Relaxed structures from a DFT study of interstitial H in amorphous In-Ga-Zn oxide (In:Ga:Zn = 5:1:6)

They can include metastable forms and reference structures, such as a clean host or a free molecule. Learned potentials proposed many of the starting structures, and made any amorphous part.

A periodic cell (Ga6HIn30O90Zn36, charge +1), relaxed in r2SCAN:
163
Lattice="12.7801 0 0 0 12.7801 0 0 0 12.7801" pbc="T T T"
Zn 1.545 2.98 0.017
Zn 8.233 6.973 0.108
Zn 11.778 1.414 0.231
O 2.161 10.303 0.205
Zn 9.785 3.927 0.323
Zn 1.943 5.943 0.266
O 12.11 9.897 0.348
O 7.241 0.014 0.499
In 11.681 6.229 0.744
O 5.576 9.558 0.694
O 4.157 12.753 0.704
Zn 4.576 7.922 0.854
O 10.765 12.593 0.984
In 8.876 0.99 1.225
O 5.363 2.795 1.188
Zn 6.89 3.964 1.201
O 0.333 2.281 1.267
In 5.686 11.623 1.398
O 8.536 2.975 1.702
O 0.743 5.471 1.701
In 8.598 9.875 1.71
O 8.213 7.872 1.76
O 10.835 4.559 1.974
Zn 2.459 10.088 2.184
O 1.287 8.539 2.299
O 11.252 7.47 2.367
In 12.103 9.346 2.398
Zn 1.118 1.179 2.744
Zn 12.597 3.939 2.708
O 6.653 5.191 2.66
Ga 5.025 2.039 2.812
O 4.597 7.537 2.752
O 10.261 10.341 2.844
O 4.185 10.643 2.819
O 7.053 10.732 2.843
Zn 7.828 6.568 3.028
O 1.818 11.895 3.029
O 3.16 1.568 3.119
Zn 10.691 12.279 3.072
O 5.682 0.345 3.242
O 9.015 0.452 3.29
In 9.368 3.864 3.401
In 1.416 6.637 3.416
In 5.61 9.214 3.372
O 2.86 5.139 3.488
In 4.855 5.585 3.549
O 12.337 0.238 3.642
In 3.727 12.387 3.896
O 0.738 2.794 4.001
Ga 10.973 6.661 3.983
H 8.081 8.595 4.047
Zn 7.375 12.343 4.051
O 4.967 3.309 4.161
O 9.298 5.868 4.185
O 12.412 5.555 4.313
O 7.319 8.055 4.311
O 12.393 10.113 4.343
In 2.741 3.279 4.396
Ga 0.668 11.626 4.493
O 7.893 3.023 4.622
O 10.759 3.013 4.772
Zn 10.447 9.84 4.895
Zn 12.29 1.558 5.145
O 1.812 7.535 5.259
O 10.988 7.98 5.25
O 8.547 10.358 5.258
In 9.2 1.599 5.364
O 5.176 9.569 5.404
O 5.351 5.61 5.561
O 1.967 10.366 5.571
Zn 0.493 8.939 5.692
Zn 3.317 8.894 5.717
In 6.38 3.771 5.792
O 7.696 0.114 5.942
O 3.93 12.487 5.95
O 10.472 12.775 5.883
In 11.98 4.469 6.105
Zn 8.805 6.114 6.068
O 0.524 12.593 6.089
In 7.185 9.085 6.178
O 3.003 2.745 6.316
Ga 9.159 11.593 6.49
O 12.382 2.53 6.905
O 10.767 10.255 6.93
Zn 5.067 11.199 6.936
O 7.569 5.025 7.018
O 1.062 4.828 7.106
O 10.481 5.597 7.108
O 8.597 7.819 7.109
Zn 5.246 6.373 7.202
O 3.68 7.657 7.231
In 2.099 11.729 7.225
Zn 11.804 11.923 7.185
In 4.254 1.406 7.262
In 1.808 6.706 7.432
In 10.767 8.028 7.365
O 9.114 2.234 7.464
O 6.006 2.552 7.525
O 0.214 8.214 7.536
In 1.539 2.815 7.788
O 6.262 9.876 7.809
In 7.467 0.956 8.036
O 3.535 10.446 8.114
O 2.435 0.775 8.232
Zn 10.988 1.981 8.156
O 8.617 11.784 8.236
O 5.57 12.732 8.216
In 8.979 4.254 8.316
Zn 4.748 8.794 8.464
O 11.401 0.225 8.796
O 5.858 6.993 8.862
Zn 7.75 7.507 8.868
O 0.781 11.163 8.918
Zn 12.615 9.465 9.11
O 3.468 2.996 9.155
Zn 7.328 10.724 9.159
O 10.578 3.368 9.549
O 10.944 8.389 9.497
Zn 5.558 3.025 9.635
O 2.659 6.32 9.558
O 12.499 5.827 9.65
O 8.774 6.006 9.671
Zn 9.842 12.306 9.703
O 0.666 2.22 9.77
Zn 0.215 0.091 9.877
O 7.609 3.479 9.892
O 7.979 9.062 9.999
In 2.713 10.212 10.025
Zn 4.872 12.463 10.022
O 8.4 0.788 10.09
Zn 2.634 1.471 10.126
Zn 3.05 4.477 10.272
In 10.674 6.376 10.425
O 4.454 8.992 10.444
In 12.466 3.917 10.494
Zn 1.067 6.915 10.5
O 1.146 8.967 10.595
O 3.066 12.143 10.643
Zn 9.176 2.463 10.67
O 5.059 4.764 10.665
In 4.502 6.873 10.669
O 6.314 11.326 10.709
O 5.5 1.42 10.842
In 7.111 5.266 10.874
O 10.723 11.091 10.917
In 9.754 9.255 11.114
Zn 7.095 0.25 11.402
O 1.603 4.479 11.645
In 6.464 9.385 11.587
O 6.506 7.191 11.768
O 0.19 12.707 11.936
O 11.207 4.843 11.963
O 2.692 1.683 12.07
O 10.083 7.412 12.171
O 10.051 2.06 12.382
O 0.466 7.254 12.411
O 3.497 6.871 12.541
Ga 0.898 9.053 12.488
O 8.39 10.01 12.499
Ga 11.578 11.539 12.466
Zn 4.655 1.671 12.576
In 2.333 12.386 12.601
O 8.082 4.98 12.711

A periodic cell (Ga6HIn30O90Zn36, charge +1), relaxed in HSE06:
163
Lattice="12.7801 0 0 0 12.7801 0 0 0 12.7801" pbc="T T T"
Zn 1.562 2.957 0.004
Zn 8.246 6.982 0.104
Zn 11.768 1.406 0.239
O 2.138 10.312 0.231
Zn 9.788 3.94 0.335
Zn 1.968 5.946 0.264
O 12.114 9.905 0.361
O 7.245 0.016 0.498
In 11.718 6.216 0.75
O 5.572 9.57 0.666
O 4.16 12.726 0.687
Zn 4.622 7.902 0.865
O 10.752 12.596 0.969
In 8.862 1.005 1.224
O 5.375 2.78 1.189
Zn 6.894 3.973 1.228
O 0.34 2.272 1.254
In 5.687 11.613 1.391
O 8.545 2.985 1.723
O 0.769 5.482 1.715
In 8.586 9.854 1.711
O 8.228 7.859 1.767
O 10.852 4.556 1.98
Zn 2.443 10.098 2.205
O 11.269 7.45 2.364
O 1.279 8.539 2.353
In 12.095 9.329 2.4
Zn 1.116 1.178 2.749
Zn 12.62 3.939 2.7
O 6.62 5.218 2.655
Ga 5.029 2.043 2.814
O 4.625 7.546 2.767
O 10.253 10.328 2.826
O 4.185 10.65 2.823
O 7.045 10.721 2.833
Zn 7.822 6.57 3.045
Zn 10.688 12.274 3.049
O 3.171 1.573 3.121
O 1.825 11.906 3.063
O 5.676 0.346 3.234
O 9.018 0.459 3.272
In 9.397 3.854 3.411
In 1.414 6.634 3.438
In 5.596 9.231 3.397
O 2.868 5.151 3.533
O 12.332 0.232 3.64
In 4.853 5.6 3.577
In 3.732 12.397 3.888
O 0.759 2.794 3.994
Ga 10.972 6.654 3.982
H 8.065 8.615 4.048
Zn 7.378 12.366 4.026
O 4.976 3.3 4.169
O 9.303 5.855 4.179
O 12.41 5.557 4.33
O 7.311 8.071 4.313
O 12.382 10.119 4.329
In 2.757 3.274 4.395
Ga 0.656 11.627 4.5
O 7.915 3.029 4.631
O 10.764 3.006 4.782
Zn 10.442 9.838 4.891
Zn 12.3 1.57 5.136
O 10.979 7.974 5.248
O 1.794 7.532 5.273
O 8.542 10.352 5.267
In 9.204 1.606 5.38
O 5.171 9.558 5.415
O 5.371 5.59 5.572
O 1.94 10.366 5.593
Zn 0.476 8.94 5.687
Zn 3.296 8.908 5.745
In 6.398 3.762 5.792
O 7.702 0.123 5.931
O 3.921 12.492 5.937
O 10.458 12.775 5.88
In 11.988 4.479 6.119
Zn 8.825 6.099 6.078
O 0.52 12.596 6.09
In 7.191 9.082 6.179
O 2.995 2.74 6.312
Ga 9.146 11.601 6.481
O 12.393 2.547 6.904
O 10.765 10.254 6.924
Zn 5.057 11.198 6.932
O 7.594 4.996 7.013
O 1.058 4.837 7.131
O 10.491 5.585 7.112
O 8.593 7.815 7.105
In 4.252 1.403 7.244
Zn 5.201 6.362 7.206
O 3.656 7.645 7.236
In 2.093 11.743 7.222
Zn 11.791 11.933 7.176
In 1.788 6.713 7.425
In 10.753 8.046 7.359
O 9.113 2.226 7.475
O 6.002 2.536 7.506
O 0.198 8.203 7.535
In 1.546 2.824 7.786
O 6.262 9.87 7.793
In 7.465 0.951 8.026
O 3.519 10.436 8.088
O 2.447 0.782 8.227
Zn 11.003 1.992 8.16
O 8.609 11.786 8.224
O 5.569 12.736 8.2
In 8.976 4.245 8.327
Zn 4.755 8.786 8.456
O 11.399 0.23 8.797
O 5.849 6.999 8.85
Zn 7.746 7.497 8.87
O 0.781 11.158 8.899
Zn 12.613 9.455 9.098
Zn 7.322 10.717 9.143
O 3.461 3.018 9.15
O 10.925 8.391 9.483
Zn 5.555 3.028 9.639
O 10.58 3.374 9.553
O 2.662 6.337 9.569
O 12.488 5.846 9.677
O 8.775 5.998 9.678
Zn 9.838 12.305 9.69
O 0.664 2.255 9.761
Zn 0.204 0.066 9.881
O 7.609 3.488 9.898
O 7.974 9.064 9.994
In 2.712 10.196 9.99
Zn 4.875 12.458 10.01
O 8.394 0.786 10.081
Zn 2.631 1.496 10.114
Zn 3.053 4.499 10.271
In 10.665 6.386 10.429
O 4.442 8.988 10.428
In 12.465 3.94 10.488
Zn 1.072 6.924 10.512
O 1.142 8.986 10.596
O 3.064 12.11 10.62
Zn 9.176 2.454 10.665
O 5.075 4.78 10.655
In 4.515 6.88 10.67
O 6.315 11.318 10.697
O 5.492 1.412 10.836
In 7.117 5.263 10.886
O 10.698 11.087 10.93
In 9.738 9.255 11.104
Zn 7.089 0.239 11.395
In 6.467 9.389 11.579
O 1.605 4.473 11.655
O 6.517 7.198 11.752
O 0.186 12.69 11.928
O 11.22 4.859 11.969
O 2.695 1.651 12.059
O 10.089 7.427 12.154
O 10.037 2.074 12.395
O 0.491 7.269 12.43
O 3.54 6.851 12.547
Ga 0.89 9.073 12.482
O 8.385 9.979 12.506
Ga 11.57 11.534 12.467
Zn 4.662 1.652 12.583
In 2.353 12.361 12.565
O 8.081 4.984 12.713

A periodic cell (Ga6HIn30O90Zn36, charge -1), relaxed in r2SCAN:
163
Lattice="12.7801 0 0 0 12.7801 0 0 0 12.7801" pbc="T T T"
Zn 11.777 1.463 0.132
Zn 1.905 5.945 0.186
Zn 8.214 6.936 0.168
Zn 9.785 3.937 0.327
O 12.206 9.997 0.325
O 4.333 12.752 0.534
O 7.319 12.757 0.452
In 11.654 6.272 0.724
O 5.607 9.492 0.673
Zn 4.45 7.984 0.85
O 10.79 12.643 0.974
In 8.896 1.006 1.217
O 0.208 2.48 1.204
O 5.438 2.766 1.178
H 1.261 0.039 1.278
Zn 6.9 4.011 1.305
In 5.757 11.59 1.363
O 8.555 2.987 1.742
O 0.745 5.521 1.664
O 8.275 7.806 1.824
In 8.625 9.797 1.78
O 10.811 4.648 1.963
O 1.312 8.581 2.031
Zn 2.523 10.111 2.091
O 11.325 7.535 2.37
In 12.16 9.426 2.372
Zn 1.112 1.168 2.603
Zn 12.598 3.957 2.664
O 6.642 5.283 2.717
O 4.331 7.583 2.748
O 4.265 10.644 2.689
Ga 5.043 1.954 2.763
O 10.305 10.374 2.826
O 7.066 10.671 2.84
Zn 10.759 12.317 3.042
O 3.187 1.462 3.071
O 5.729 0.283 3.234
Zn 7.789 6.712 3.246
O 9.046 0.435 3.28
In 1.502 6.641 3.319
O 1.933 11.629 3.253
In 9.386 3.923 3.411
O 2.91 5.099 3.415
In 5.576 9.157 3.379
O 12.436 0.198 3.625
In 4.867 5.716 3.642
O 0.788 2.764 3.909
In 3.799 12.3 3.936
Ga 11.023 6.692 3.965
Zn 7.429 12.256 4.048
O 5.001 3.203 4.121
O 9.345 5.917 4.206
In 2.802 3.231 4.321
O 12.441 5.552 4.274
O 12.411 10.092 4.341
O 6.737 7.741 4.488
O 7.938 3.063 4.645
Ga 0.709 11.582 4.605
O 10.799 3.002 4.712
Zn 10.441 9.822 4.851
Zn 12.392 1.536 5.119
O 1.82 7.551 5.151
O 8.546 10.368 5.21
In 9.235 1.582 5.314
O 11.065 7.98 5.272
O 5.049 9.794 5.351
O 5.001 5.349 5.688
Zn 0.43 8.858 5.695
Zn 3.293 8.922 5.672
In 6.342 3.719 5.757
O 1.868 10.28 5.808
O 7.723 0.116 5.918
O 10.494 12.761 5.878
In 7.168 9.039 6.016
O 3.874 12.444 5.994
In 11.982 4.474 6.06
Zn 8.792 6.14 6.065
O 0.557 12.627 6.127
O 2.956 2.65 6.247
Ga 9.187 11.568 6.482
O 12.388 2.547 6.866
O 10.74 10.254 6.899
Zn 5.041 11.149 6.946
O 7.485 5.072 6.962
O 1.072 4.839 7.065
O 10.447 5.535 7.079
O 8.617 7.845 7.082
In 4.233 1.367 7.239
Zn 5.275 6.316 7.198
O 3.691 7.683 7.174
Zn 11.839 11.907 7.249
O 9.077 2.266 7.409
In 1.85 6.698 7.4
In 10.75 8.084 7.382
In 2.084 11.677 7.372
O 5.99 2.515 7.503
O 0.209 8.147 7.553
O 6.272 9.768 7.725
In 1.547 2.825 7.751
In 7.464 0.93 7.992
Zn 10.953 2.039 8.087
O 8.584 11.749 8.213
O 5.576 12.686 8.189
O 2.443 0.772 8.268
In 8.94 4.277 8.254
O 3.548 10.494 8.391
Zn 4.699 8.799 8.455
O 11.279 0.308 8.771
O 5.849 6.981 8.842
Zn 7.728 7.536 8.826
O 0.496 11.247 8.764
O 3.458 3.029 9.091
Zn 12.694 9.443 9.108
Zn 7.258 10.689 9.096
O 10.553 3.402 9.514
O 2.679 6.332 9.526
O 10.961 8.394 9.513
Zn 5.553 3.029 9.567
O 12.488 5.839 9.617
O 8.767 6.022 9.628
O 0.666 2.269 9.715
Zn 9.793 12.294 9.688
Zn 0.114 0.162 9.818
O 7.602 3.494 9.834
O 8.363 0.798 10.045
O 7.992 9.071 9.982
Zn 4.82 12.455 9.989
Zn 2.616 1.505 10.124
Zn 3.036 4.474 10.244
In 10.663 6.374 10.408
Zn 1.062 6.948 10.434
In 2.902 10.172 10.424
In 12.449 3.934 10.464
O 4.582 8.923 10.491
Zn 9.168 2.461 10.618
O 1.187 8.992 10.584
O 5.068 4.731 10.66
In 4.544 6.82 10.664
O 6.28 11.297 10.68
O 2.998 12.213 10.698
O 5.513 1.42 10.752
In 7.141 5.244 10.871
O 10.639 11.102 10.936
In 9.755 9.243 11.123
Zn 7.071 0.225 11.364
O 1.584 4.499 11.59
In 6.519 9.347 11.59
O 6.56 7.141 11.742
O 0.032 0.076 11.774
O 11.2 4.851 11.944
O 2.778 1.817 12.041
O 10.073 7.393 12.177
O 0.42 7.253 12.337
O 9.996 2.092 12.351
Ga 11.581 11.603 12.418
Zn 4.739 1.723 12.508
O 3.462 6.892 12.49
Ga 0.955 9.019 12.551
O 8.402 9.926 12.553
O 8.073 4.954 12.723
In 2.364 12.517 12.701
Zn 1.535 2.995 12.777
O 2.348 10.24 12.768

A periodic cell (Ga6HIn30O90Zn36, charge -1), relaxed in HSE06:
163
Lattice="12.7801 0 0 0 12.7801 0 0 0 12.7801" pbc="T T T"
O 2.337 10.218 0.014
Zn 11.762 1.456 0.133
Zn 1.932 5.957 0.197
Zn 8.228 6.943 0.157
Zn 9.786 3.949 0.336
O 12.211 10.011 0.341
O 4.353 12.736 0.534
O 7.322 12.758 0.455
O 5.604 9.511 0.639
In 11.686 6.26 0.727
Zn 4.494 7.97 0.862
O 10.76 12.645 0.965
In 8.879 1.02 1.221
O 0.223 2.458 1.188
O 5.447 2.756 1.191
H 1.261 12.778 1.232
Zn 6.903 4.015 1.326
In 5.763 11.574 1.363
O 0.761 5.526 1.672
O 8.56 2.995 1.762
O 8.291 7.787 1.826
In 8.613 9.772 1.783
O 10.828 4.638 1.963
Zn 2.51 10.093 2.117
O 1.307 8.558 2.16
O 11.327 7.512 2.367
In 12.157 9.396 2.376
Zn 1.117 1.153 2.597
Zn 12.619 3.943 2.641
O 6.605 5.3 2.713
O 4.268 10.64 2.694
Ga 5.046 1.95 2.774
O 4.376 7.592 2.76
O 10.302 10.354 2.802
O 7.066 10.66 2.834
Zn 10.753 12.31 3.016
O 3.192 1.462 3.072
O 5.723 0.277 3.235
O 9.047 0.443 3.271
Zn 7.771 6.709 3.251
O 1.938 11.639 3.259
In 9.414 3.914 3.419
In 1.474 6.632 3.357
In 5.571 9.174 3.419
O 2.898 5.107 3.458
O 12.432 0.188 3.61
In 4.848 5.72 3.642
O 0.803 2.764 3.901
In 3.798 12.3 3.924
Ga 11.007 6.688 3.968
Zn 7.433 12.275 4.031
O 5 3.182 4.141
O 9.338 5.903 4.199
In 2.808 3.22 4.323
O 12.427 5.559 4.294
O 12.399 10.097 4.332
O 6.772 7.789 4.492
Ga 0.7 11.582 4.594
O 10.802 2.987 4.714
O 7.956 3.077 4.653
Zn 10.433 9.829 4.837
Zn 12.397 1.542 5.102
O 1.796 7.534 5.19
O 8.548 10.378 5.223
In 9.233 1.591 5.322
O 11.032 7.98 5.273
O 5.028 9.783 5.368
O 5.048 5.359 5.666
Zn 0.421 8.869 5.691
Zn 3.27 8.925 5.698
In 6.358 3.722 5.758
O 1.853 10.288 5.813
O 7.728 0.129 5.911
O 10.486 12.776 5.874
In 7.197 9.041 6.03
O 3.871 12.455 5.975
In 11.988 4.467 6.066
Zn 8.817 6.119 6.079
O 0.56 12.629 6.111
O 2.952 2.659 6.251
Ga 9.182 11.591 6.475
O 12.404 2.553 6.863
O 10.739 10.275 6.892
Zn 5.03 11.149 6.939
O 7.501 5.052 6.969
O 1.06 4.847 7.092
O 10.442 5.465 7.076
O 8.628 7.837 7.092
In 4.232 1.366 7.217
Zn 5.237 6.322 7.193
O 3.666 7.667 7.185
Zn 11.84 11.932 7.236
O 9.073 2.256 7.419
In 1.82 6.708 7.39
In 10.734 8.149 7.378
In 2.079 11.694 7.361
O 5.982 2.505 7.487
O 0.187 8.154 7.551
O 6.273 9.764 7.709
In 1.555 2.836 7.753
In 7.46 0.929 7.985
Zn 10.962 2.049 8.082
O 8.577 11.753 8.202
O 5.574 12.693 8.174
O 2.464 0.775 8.266
In 8.941 4.263 8.26
Zn 4.705 8.792 8.444
O 3.533 10.488 8.368
O 0.496 11.262 8.746
O 11.272 0.314 8.767
O 5.84 6.989 8.83
Zn 7.725 7.518 8.836
O 3.444 3.049 9.093
Zn 12.694 9.457 9.089
Zn 7.256 10.684 9.081
O 10.559 3.397 9.521
O 2.682 6.351 9.538
O 10.945 8.404 9.502
Zn 5.551 3.03 9.566
O 12.48 5.857 9.641
O 8.772 6.011 9.639
O 0.666 2.297 9.711
Zn 9.79 12.293 9.677
Zn 0.096 0.16 9.82
O 7.606 3.499 9.839
O 8.356 0.794 10.039
O 7.987 9.072 9.977
Zn 4.827 12.46 9.98
Zn 2.618 1.524 10.12
Zn 3.037 4.498 10.244
In 10.657 6.385 10.407
In 2.912 10.164 10.393
In 12.445 3.954 10.455
Zn 1.07 6.947 10.451
O 4.574 8.919 10.479
Zn 9.169 2.451 10.615
O 5.085 4.745 10.646
O 1.185 9.016 10.566
In 4.561 6.824 10.664
O 6.282 11.291 10.665
O 3.006 12.183 10.703
O 5.51 1.418 10.752
In 7.149 5.235 10.88
O 10.608 11.094 10.949
In 9.738 9.239 11.115
Zn 7.069 0.213 11.361
O 1.583 4.502 11.6
In 6.519 9.352 11.577
O 6.577 7.146 11.719
O 12.764 0.077 11.764
O 11.213 4.868 11.945
O 2.785 1.79 12.039
O 10.091 7.404 12.162
O 9.979 2.106 12.366
O 0.452 7.281 12.36
Ga 11.556 11.603 12.422
Zn 4.746 1.714 12.518
O 3.517 6.859 12.503
Ga 0.93 9.061 12.496
O 8.397 9.889 12.561
O 8.071 4.956 12.725
In 2.404 12.493 12.703
Zn 1.548 2.981 12.76

A periodic cell (Ga6HIn30O90Zn36, charge -1), relaxed in r2SCAN:
163
Lattice="12.7801 0 0 0 12.7801 0 0 0 12.7801" pbc="T T T"
Zn 11.806 1.362 0.196
Zn 8.151 7.005 0.16
O 2.49 10.173 0.152
Zn 9.767 3.956 0.32
Zn 1.938 5.91 0.267
H 10.31 10.175 0.382
O 7.268 0.037 0.473
O 12.605 10.105 0.546
O 5.499 9.563 0.647
O 4.18 12.746 0.662
In 11.685 6.255 0.763
Zn 4.317 8.097 0.846
O 5.39 2.783 1.143
O 10.766 12.682 1.053
In 8.877 1.032 1.236
O 0.336 2.287 1.25
Zn 6.855 4.044 1.273
In 5.719 11.602 1.354
In 8.719 9.895 1.641
O 8.517 3.019 1.715
O 0.762 5.477 1.718
O 8.132 7.941 1.793
O 10.851 4.584 1.966
Zn 2.526 10.072 2.199
O 1.357 8.511 2.292
O 11.252 7.519 2.366
In 12.167 9.372 2.431
Zn 1.176 1.208 2.728
Zn 12.621 3.947 2.707
O 6.675 5.291 2.719
O 4.356 7.657 2.737
Ga 5.058 1.995 2.753
O 4.251 10.66 2.787
O 7.115 10.708 2.766
O 10.31 10.379 2.918
O 1.863 11.851 3.032
O 3.184 1.547 3.081
Zn 10.716 12.324 3.13
O 5.724 0.31 3.194
Zn 7.849 6.74 3.183
O 9.018 0.484 3.301
In 5.672 9.185 3.314
In 9.378 3.914 3.396
O 3.005 5.169 3.446
In 1.535 6.637 3.396
O 12.407 0.261 3.642
In 4.957 5.864 3.696
In 3.78 12.368 3.893
O 0.827 2.838 3.985
Ga 11.028 6.69 3.986
Zn 7.409 12.278 4.02
O 5.042 3.178 4.152
O 9.348 5.911 4.188
O 12.454 5.572 4.299
In 2.868 3.317 4.364
O 12.436 10.115 4.369
O 6.697 7.65 4.462
Ga 0.716 11.622 4.5
O 10.803 3.007 4.708
O 7.965 3.078 4.672
Zn 10.418 9.82 4.86
Zn 12.372 1.597 5.107
O 8.499 10.332 5.216
In 9.236 1.594 5.346
O 1.851 7.541 5.252
O 11.06 7.992 5.266
O 5.134 9.769 5.327
O 1.974 10.359 5.602
O 5.005 5.328 5.712
Zn 0.505 8.921 5.701
Zn 3.366 8.929 5.679
In 6.353 3.708 5.771
O 10.448 12.713 5.814
O 7.699 0.116 5.914
O 3.904 12.517 5.943
In 7.15 8.966 5.992
In 11.984 4.466 6.069
Zn 8.799 6.091 6.06
O 0.534 12.585 6.097
O 2.99 2.724 6.289
Ga 9.112 11.556 6.455
O 12.378 2.525 6.87
O 10.729 10.258 6.896
Zn 5.101 11.182 6.86
O 7.512 5.032 6.988
O 1.053 4.849 7.082
O 10.451 5.51 7.081
O 8.624 7.808 7.056
Zn 11.777 11.929 7.119
Zn 5.292 6.266 7.237
O 3.736 7.661 7.181
In 2.11 11.724 7.242
In 4.244 1.408 7.273
In 1.866 6.701 7.382
In 10.748 8.09 7.365
O 9.158 2.204 7.461
O 6.028 2.519 7.526
O 0.218 8.166 7.534
O 6.317 9.785 7.696
In 1.536 2.841 7.751
In 7.476 0.938 8.009
O 3.581 10.457 8.11
O 2.421 0.773 8.219
Zn 11.063 1.979 8.207
O 8.607 11.773 8.212
O 5.58 12.698 8.17
In 8.972 4.238 8.279
Zn 4.796 8.775 8.403
O 11.439 0.185 8.782
Zn 7.763 7.52 8.815
O 5.885 6.941 8.865
O 0.801 11.012 8.909
Zn 7.285 10.685 9.081
O 3.526 2.938 9.154
Zn 12.661 9.316 9.158
O 10.57 3.364 9.55
O 2.67 6.275 9.523
O 10.906 8.434 9.507
Zn 5.562 3 9.645
O 8.78 6 9.63
O 0.708 2.442 9.694
O 12.463 5.914 9.67
Zn 9.828 12.296 9.665
O 7.612 3.478 9.877
O 7.98 9.061 9.948
In 2.757 10.171 10.011
Zn 4.834 12.476 9.971
O 8.409 0.777 10.078
Zn 2.482 1.44 10.091
Zn 12.732 12.33 10.072
Zn 3.046 4.419 10.243
O 4.476 8.94 10.381
In 12.437 4.001 10.479
In 10.634 6.457 10.454
Zn 1.107 6.892 10.518
O 1.219 8.922 10.637
O 6.268 11.312 10.626
O 3.036 12.115 10.615
Zn 9.172 2.457 10.671
O 5.057 4.739 10.692
In 4.505 6.83 10.661
O 5.521 1.388 10.824
In 7.125 5.272 10.855
O 10.832 11.128 10.871
In 9.675 9.348 11.162
Zn 7.09 0.191 11.372
In 6.374 9.36 11.531
O 1.628 4.487 11.652
O 6.497 7.168 11.718
O 2.662 1.634 12.033
O 11.183 4.901 11.964
O 0.148 12.603 12.006
O 10.02 7.473 12.191
O 10.059 2.096 12.382
O 0.456 7.258 12.43
O 8.157 9.999 12.449
Zn 4.643 1.661 12.535
O 3.393 6.958 12.476
Ga 1.105 8.996 12.566
In 2.346 12.306 12.593
O 8.061 5.009 12.72
Ga 11.427 11.377 12.653
Zn 1.537 2.951 12.755

A periodic cell (Ga6HIn30O90Zn36, charge -1), relaxed in HSE06:
163
Lattice="12.7801 0 0 0 12.7801 0 0 0 12.7801" pbc="T T T"
Zn 8.174 7.008 0.14
Zn 11.798 1.351 0.201
O 2.448 10.196 0.177
Zn 9.775 3.963 0.326
Zn 1.971 5.908 0.276
H 10.283 10.183 0.365
O 7.271 0.026 0.483
O 12.566 10.069 0.544
O 5.481 9.581 0.601
O 4.176 12.724 0.661
In 11.723 6.239 0.768
Zn 4.392 8.054 0.859
O 10.747 12.685 1.042
In 8.864 1.043 1.235
O 0.347 2.274 1.235
O 5.394 2.774 1.155
Zn 6.862 4.045 1.285
In 5.711 11.583 1.353
In 8.696 9.871 1.649
O 8.526 3.024 1.732
O 0.781 5.478 1.728
O 8.206 7.906 1.789
O 10.865 4.577 1.964
Zn 2.514 10.078 2.209
O 1.352 8.509 2.348
O 11.287 7.491 2.371
In 12.162 9.351 2.432
Zn 1.17 1.2 2.733
Zn 12.637 3.937 2.694
O 6.64 5.315 2.701
Ga 5.055 1.994 2.764
O 4.403 7.651 2.751
O 4.25 10.659 2.798
O 7.097 10.69 2.764
O 10.303 10.366 2.894
O 3.188 1.546 3.09
O 1.869 11.857 3.065
Zn 10.708 12.319 3.099
O 5.712 0.308 3.195
Zn 7.824 6.746 3.192
O 9.017 0.489 3.288
In 9.399 3.912 3.399
In 1.507 6.629 3.422
In 5.648 9.201 3.378
O 2.979 5.167 3.479
O 12.4 0.243 3.637
In 4.93 5.835 3.678
In 3.78 12.371 3.893
O 0.832 2.829 3.98
Ga 11.013 6.687 3.992
Zn 7.407 12.295 3.997
O 5.038 3.179 4.158
O 9.341 5.901 4.183
O 12.438 5.572 4.317
In 2.865 3.302 4.365
O 12.425 10.112 4.357
O 6.741 7.713 4.475
Ga 0.705 11.615 4.507
O 10.799 2.994 4.703
O 7.974 3.095 4.669
Zn 10.408 9.826 4.84
Zn 12.358 1.591 5.095
O 8.504 10.35 5.227
In 9.224 1.61 5.348
O 1.827 7.531 5.268
O 11.025 7.991 5.272
O 5.112 9.764 5.36
O 1.946 10.36 5.627
O 5.051 5.348 5.683
Zn 0.493 8.922 5.696
Zn 3.339 8.94 5.722
In 6.365 3.717 5.769
O 10.443 12.749 5.821
O 7.702 0.133 5.902
O 3.891 12.53 5.936
In 7.179 8.984 6.011
In 11.979 4.455 6.07
Zn 8.821 6.083 6.076
O 0.535 12.584 6.095
O 2.993 2.746 6.295
Ga 9.112 11.59 6.442
O 12.385 2.526 6.863
O 10.729 10.292 6.882
Zn 5.088 11.188 6.867
O 7.521 5.021 6.991
O 1.037 4.854 7.09
O 10.435 5.424 7.077
O 8.637 7.81 7.07
Zn 11.772 11.963 7.118
Zn 5.26 6.278 7.225
O 3.702 7.645 7.197
In 2.105 11.739 7.244
In 4.24 1.417 7.264
In 1.835 6.701 7.379
In 10.728 8.178 7.364
O 9.147 2.199 7.466
O 6.027 2.506 7.494
O 0.196 8.162 7.529
In 1.533 2.852 7.736
O 6.319 9.784 7.691
In 7.468 0.94 7.997
O 3.564 10.447 8.089
O 2.423 0.786 8.208
Zn 11.062 1.989 8.199
O 8.599 11.785 8.196
O 5.574 12.711 8.161
In 8.968 4.227 8.28
Zn 4.801 8.767 8.395
O 11.441 0.196 8.793
O 5.877 6.958 8.846
Zn 7.764 7.511 8.829
O 0.806 11.002 8.905
Zn 7.295 10.68 9.07
O 3.552 2.942 9.154
Zn 12.679 9.294 9.157
O 2.676 6.276 9.53
O 10.9 8.448 9.496
O 10.575 3.361 9.555
O 8.785 5.991 9.639
Zn 9.821 12.306 9.649
O 0.738 2.513 9.681
Zn 5.567 2.997 9.658
O 12.458 5.941 9.689
O 7.612 3.484 9.876
O 7.994 9.068 9.946
In 2.763 10.16 9.985
Zn 4.85 12.476 9.97
O 8.399 0.777 10.071
Zn 2.49 1.467 10.075
Zn 12.697 12.272 10.085
Zn 3.053 4.426 10.238
In 10.63 6.473 10.447
O 4.471 8.935 10.369
In 12.431 4.031 10.465
Zn 1.127 6.883 10.541
O 1.233 8.926 10.638
O 6.281 11.305 10.615
O 3.049 12.087 10.597
Zn 9.175 2.45 10.664
O 5.077 4.756 10.681
In 4.519 6.832 10.655
O 5.526 1.381 10.836
In 7.135 5.266 10.862
O 10.818 11.133 10.871
In 9.672 9.354 11.17
Zn 7.093 0.18 11.376
In 6.378 9.363 11.515
O 1.636 4.487 11.664
O 6.515 7.173 11.696
O 2.665 1.609 12.02
O 11.198 4.919 11.965
O 0.145 12.58 12.012
O 10.037 7.487 12.166
O 10.047 2.104 12.392
O 0.494 7.261 12.45
Zn 4.65 1.641 12.55
O 3.454 6.924 12.488
O 8.152 9.961 12.46
Ga 1.091 9.015 12.554
In 2.363 12.296 12.558
Zn 1.554 2.935 12.741
O 8.063 5.003 12.714
Ga 11.412 11.37 12.659
